Relaxed crystal structures

NiSe2O7 (P21), relaxed in r2SCAN+U+rVV10:
{"group": "P2_1", "cell": {"a": 4.963, "b": 8.17, "c": 7.283, "beta": 109.63}, "sites": [["Ni", "2a", 0.2205, 0.25, 0.226], ["Se", "2a", 0.8152, 0.4682, 0.4192], ["Se", "2a", 0.6004, 0.0689, 0.9961], ["O", "2a", 0.3735, 0.0601, 0.112], ["O", "2a", 0.8108, 0.2262, 0.039], ["O", "2a", 0.7448, 0.8912, 0.9952], ["O", "2a", 0.0979, 0.4409, 0.3579], ["O", "2a", 0.628, 0.3034, 0.4106], ["O", "2a", 0.8988, 0.5705, 0.6201], ["O", "2a", 0.599, 0.6157, 0.2544]]}

NiSe2O7 (P-1), relaxed in r2SCAN+U+rVV10:
{"group": "P-1", "cell": {"a": 6.541, "b": 6.525, "c": 7.036, "alpha": 106.26, "beta": 109.12, "gamma": 79.79}, "sites": [["Ni", "2i", 0.7278, 0.7724, 0.7249], ["Se", "2i", 0.7567, 0.1518, 0.1555], ["Se", "2i", 0.6242, 0.2921, 0.7314], ["O", "2i", 0.8203, 0.9084, 0.0366], ["O", "2i", 0.7428, 0.055, 0.6635], ["O", "2i", 0.9584, 0.2946, 0.2856], ["O", "2i", 0.5954, 0.163, 0.2912], ["O", "2i", 0.7834, 0.4791, 0.7927], ["O", "2i", 0.3776, 0.3491, 0.5938], ["O", "2i", 0.5755, 0.2886, 0.9676]]}

NiSe2O7 (C2/c), relaxed in r2SCAN+U+rVV10:
{"group": "C2/c", "cell": {"a": 5.454, "b": 8.688, "c": 11.775, "beta": 95.53}, "sites": [["Ni", "4a", 0, 0, 0], ["Se", "8f", 0.0377, 0.3656, 0.1199], ["O", "8f", 0.9979, 0.2289, 0.0277], ["O", "8f", 0.3097, 0.4431, 0.1384], ["O", "8f", 0.8228, 0.4964, 0.1051], ["O", "4e", 0, 0.2666, 0.25]]}

NiMoO4 (C2/m), relaxed in r2SCAN+U+rVV10:
{"group": "C2/m", "cell": {"a": 9.58, "b": 8.757, "c": 7.636, "beta": 114.13}, "sites": [["Ni", "4h", 0, 0.1853, 0.5], ["Ni", "4i", 0.1848, 0, 0.8424], ["Mo", "4g", 0, 0.2186, 0], ["Mo", "4i", 0.2193, 0, 0.3621], ["O", "4i", 0.1526, 0, 0.0881], ["O", "4i", 0.151, 0, 0.5614], ["O", "8j", 0.002, 0.1515, 0.2378], ["O", "8j", 0.1567, 0.3381, 0.0791], ["O", "8j", 0.3389, 0.1565, 0.4215]]}

NiCr2O7 (P21), relaxed in r2SCAN+U+rVV10:
{"group": "P2_1", "cell": {"a": 4.955, "b": 7.892, "c": 7.667, "beta": 105.73}, "sites": [["Ni", "2a", 0.2211, 0.25, 0.2329], ["Cr", "2a", 0.7907, 0.4962, 0.3915], ["Cr", "2a", 0.5911, 0.073, 0.9967], ["O", "2a", 0.3807, 0.0567, 0.1247], ["O", "2a", 0.8333, 0.2104, 0.0763], ["O", "2a", 0.7226, 0.89, 0.9761], ["O", "2a", 0.0815, 0.4498, 0.3441], ["O", "2a", 0.6065, 0.3274, 0.3885], ["O", "2a", 0.8536, 0.5968, 0.5809], ["O", "2a", 0.5932, 0.6305, 0.2238]]}

Ni2(Se2O7)(SeO4) (Amm2), relaxed in r2SCAN+U+rVV10:
{"group": "Amm2", "cell": {"a": 9.047, "b": 5.491, "c": 8.304}, "sites": [["Ni", "4c", 0.1737, 0, 0], ["Se", "2a", 0, 0, 0.3481], ["Se", "4c", 0.3295, 0, 0.6265], ["O", "2b", 0.5, 0, 0.7371], ["O", "4c", 0.1511, 0, 0.2419], ["O", "4c", 0.2001, 0, 0.7601], ["O", "4d", 0, 0.2441, 0.471], ["O", "8f", 0.3351, 0.2447, 0.5171]]}

Ni4(Se2O7)(SeO4)3 (Amm2), relaxed in r2SCAN+U+rVV10:
{"group": "Amm2", "cell": {"a": 15.341, "b": 5.453, "c": 8.193}, "sites": [["Ni", "4c", 0.1015, 0, 0], ["Ni", "4c", 0.3062, 0, 0.0012], ["Se", "2a", 0, 0, 0.6484], ["Se", "4c", 0.2021, 0, 0.3513], ["Se", "4c", 0.3996, 0, 0.6265], ["O", "2b", 0.5, 0, 0.7391], ["O", "4c", 0.0897, 0, 0.7544], ["O", "4c", 0.1124, 0, 0.2456], ["O", "4c", 0.2916, 0, 0.2451], ["O", "4c", 0.322, 0, 0.7594], ["O", "4d", 0, 0.2455, 0.5244], ["O", "8f", 0.2029, 0.2456, 0.4753], ["O", "8f", 0.403, 0.2469, 0.5163]]}

Ni3(Se2O7)(SeO4)2 (Cmcm), relaxed in r2SCAN+U+rVV10:
{"group": "Cmcm", "cell": {"a": 5.466, "b": 8.23, "c": 24.39}, "sites": [["Ni", "4a", 0, 0, 0], ["Ni", "8f", 0, 0.0013, 0.1284], ["Se", "8f", 0, 0.3509, 0.063], ["Se", "8f", 0, 0.6271, 0.1868], ["O", "4c", 0, 0.7389, 0.25], ["O", "8f", 0, 0.2452, 0.0067], ["O", "8f", 0, 0.2445, 0.1192], ["O", "8f", 0, 0.7603, 0.1383], ["O", "16h", 0.2449, 0.4746, 0.0636], ["O", "16h", 0.2461, 0.5172, 0.1889]]}

Ni3(Se2O7)(SeO4)2 (C2/m), relaxed in r2SCAN+U+rVV10:
{"group": "C2/m", "cell": {"a": 8.229, "b": 5.462, "c": 24.435, "beta": 90.09}, "sites": [["Ni", "2a", 0, 0, 0], ["Ni", "2c", 0, 0, 0.5], ["Ni", "4i", 0.0005, 0, 0.1271], ["Ni", "4i", 0.9998, 0, 0.2553], ["Se", "4i", 0.3512, 0, 0.0636], ["Se", "4i", 0.65, 0, 0.1901], ["Se", "4i", 0.3741, 0, 0.3136], ["Se", "4i", 0.3729, 0, 0.4398], ["O", "4i", 0.2447, 0, 0.0074], ["O", "4i", 0.2454, 0, 0.1198], ["O", "4i", 0.7556, 0, 0.1338], ["O", "4i", 0.7565, 0, 0.2462], ["O", "4i", 0.241, 0, 0.2651], ["O", "4i", 0.2618, 0, 0.3765], ["O", "4i", 0.2393, 0, 0.4879], ["O", "8j", 0.475, 0.2449, 0.0635], ["O", "8j", 0.5263, 0.245, 0.1906], ["O", "8j", 0.4841, 0.2462, 0.3158], ["O", "8j", 0.4826, 0.2466, 0.4384]]}

Ni3(Se2O7)(SeO4)2 (C2/c), relaxed in r2SCAN+U+rVV10:
{"group": "C2/c", "cell": {"a": 9.308, "b": 4.92, "c": 25.179, "beta": 103.48}, "sites": [["Ni", "4a", 0, 0, 0], ["Ni", "8f", 0.0879, -0.0023, 0.1287], ["Se", "8f", 0.2132, 0.5066, 0.0629], ["Se", "8f", 0.4435, 0.9537, 0.1873], ["O", "4e", 0, 0.6367, 0.25], ["O", "8f", 0.1253, 0.3546, 0.0074], ["O", "8f", 0.1926, 0.3516, 0.1176], ["O", "8f", 0.4709, 0.1659, 0.1419], ["O", "8f", 0.3916, 0.5722, 0.0646], ["O", "8f", 0.1454, 0.824, 0.0628], ["O", "8f", 0.5476, 0.6848, 0.1954], ["O", "8f", 0.2724, 0.8687, 0.182]]}
